Relaxed point defects in Rb3Ag2H4I4F5 (P-42m)

Each is one defect in a periodic cell, named by the atoms that it adds and removes. Nearby atoms may have rearranged, and its site needn't be the most stable one. Unless it was free, the lattice is the bulk crystal's, which may come from another functional.

O in place of one F atom (Ag8F19H16I16ORb12, charge -1), relaxed in r2SCAN+rVV10:
72
Lattice="6.4485 6.4485 0 -6.4485 6.4485 0 0 0 20.5482" pbc="T T T"
Rb -3.223 9.672 0.003
I -0.013 3.25 2.018
I -3.205 6.438 2.017
I 3.217 6.455 2.021
I -0.001 9.668 2.018
Ag 1.622 1.625 3.694
Ag 4.827 4.836 3.693
Ag -1.594 4.858 3.771
Ag 1.597 8.051 3.776
I 0.001 0.012 5.319
I -3.221 3.233 5.393
I 3.23 3.24 5.367
I 0.003 6.464 5.452
Rb 0.033 3.163 7.283
Rb 3.301 6.427 7.288
Rb -3.303 6.493 7.286
Rb -0.033 9.767 7.289
F -1.898 1.913 8.825
F -4.536 4.55 8.826
F -1.385 5.077 8.818
F 1.367 7.83 8.819
F 1.314 1.33 8.864
F 1.802 4.66 8.86
F 5.096 5.112 8.874
F -1.793 8.256 8.857
H 2.38 4.082 9.403
H -0.843 5.617 9.426
H 0.826 7.287 9.427
H -2.371 8.833 9.401
H -2.388 2.399 9.514
H -4.047 4.057 9.51
H 0.66 0.678 9.586
H 5.765 5.782 9.603
F 3.223 3.225 10.168
F -0.007 6.448 10.272
O 6.432 6.45 10.28
F -3.224 3.225 10.379
H 5.774 7.108 10.948
H -4.046 8.844 11.043
H -2.391 10.497 11.039
H 0.651 12.232 10.964
H -2.368 4.066 11.146
H 0.828 5.607 11.117
H -0.843 7.28 11.12
H 2.381 8.815 11.144
F -1.787 4.646 11.684
F 1.37 5.063 11.72
F -1.386 7.822 11.725
F 5.091 7.792 11.685
F 1.801 8.234 11.682
F -4.534 8.35 11.727
F -1.901 10.982 11.727
F 1.319 11.565 11.691
Rb -0.034 3.131 13.261
Rb -3.301 6.401 13.264
Rb 3.302 6.472 13.26
Rb 0.038 9.736 13.264
I 0 6.439 15.095
I -3.225 9.664 15.159
I 3.227 9.664 15.188
I 0 12.889 15.227
Ag 1.6 4.845 16.777
Ag -1.592 8.039 16.774
Ag 4.837 8.057 16.851
Ag 1.625 11.269 16.851
I 0.012 3.242 18.529
I 3.205 6.432 18.53
I -3.201 6.459 18.528
I -0.01 9.648 18.532
Rb -3.222 3.225 20.539
Rb -6.446 6.449 20.546
Rb 0.001 6.448 20.546
